Relaxed structures: F-43m CdSe(110) on F-43m ScNiBi(110)

1 cell of CdSe(110) on 1 of ScNiBi(110), with [1-10] along [1-10]; the film is strained by +1.4% and +1.4% in the plane and −1.3% along its normal. The learned potential PET-MAD placed the film on the substrate, for up to three pairs of terminations. DFT then relaxed up to 6 Å on each side of the interface, with the rest of the substrate held and the rest of the film rigid, and the same atoms of each slab alone.

The interface (11 Bi, 11 Cd, 11 Ni, 11 Sc and 11 Se atoms), relaxed in r2SCAN+rVV10:
55
Lattice="4.3807 0 0 0 6.1952 0 0 0 60.48" pbc="T T F"
Bi 0.001 3.163 7.372
Sc 4.378 0.108 7.678
Ni 2.191 1.647 7.749
Sc 2.192 3.093 9.696
Ni 0 4.637 9.739
Bi 2.188 6.178 9.776
Sc 0 0.001 11.942
Ni 2.192 1.552 11.947
Bi 0 3.099 11.929
Bi 2.19 0 14.113
Sc 2.19 3.098 14.113
Ni 0 4.646 14.113
Sc 0 0 16.303
Ni 2.19 1.549 16.303
Bi 0 3.098 16.303
Bi 2.19 0 18.493
Sc 2.19 3.098 18.493
Ni 0 4.646 18.493
Sc 0 0 20.684
Ni 2.19 1.549 20.684
Bi 0 3.098 20.684
Bi 2.19 0 22.874
Sc 2.19 3.098 22.874
Ni 0 4.646 22.874
Sc 4.369 0.003 25.057
Ni 2.18 1.546 25.053
Bi 4.372 3.097 25.06
Bi 2.165 6.174 27.224
Sc 2.174 3.085 27.256
Ni 4.357 4.648 27.256
Ni 2.169 1.495 29.359
Bi 4.367 3.033 29.395
Sc 4.342 6.193 29.441
Se 2.014 0.16 31.369
Cd 3.916 4.407 31.836
Cd 1.825 1.461 33.696
Se 4.014 2.97 33.953
Se 1.774 6.129 35.892
Cd 3.961 4.643 36.027
Cd 1.772 1.468 38.078
Se 3.962 2.985 38.077
Cd 3.962 4.566 40.21
Se 1.772 6.083 40.209
Cd 1.772 1.468 42.342
Se 3.962 2.985 42.342
Cd 3.962 4.566 44.475
Se 1.772 6.083 44.474
Cd 1.772 1.468 46.607
Se 3.962 2.985 46.606
Cd 3.966 4.603 48.686
Se 1.775 6.123 48.767
Se 3.968 3.006 50.825
Cd 1.779 1.49 50.97
Cd 3.969 5.045 52.446
Se 1.779 0.045 53.157

The strained slab of F-43m CdSe(110) alone (11 Cd and 11 Se atoms), relaxed in r2SCAN+rVV10:
22
Lattice="4.3807 0 0 0 6.1952 0 0 0 35.84" pbc="T T F"
Se 1.754 0.017 7.108
Cd 3.944 5.024 7.821
Cd 1.752 1.473 9.29
Se 3.943 2.985 9.44
Se 1.748 6.102 11.488
Cd 3.94 4.583 11.576
Cd 1.745 1.443 13.653
Se 3.936 2.96 13.652
Cd 3.936 4.54 15.785
Se 1.745 6.058 15.784
Cd 1.745 1.443 17.917
Se 3.936 2.96 17.917
Cd 3.936 4.54 20.05
Se 1.745 6.058 20.049
Cd 1.745 1.443 22.182
Se 3.936 2.96 22.181
Cd 3.94 4.578 24.262
Se 1.748 6.098 24.342
Se 3.941 2.981 26.4
Cd 1.753 1.465 26.545
Cd 3.943 5.019 28.022
Se 1.753 0.019 28.732
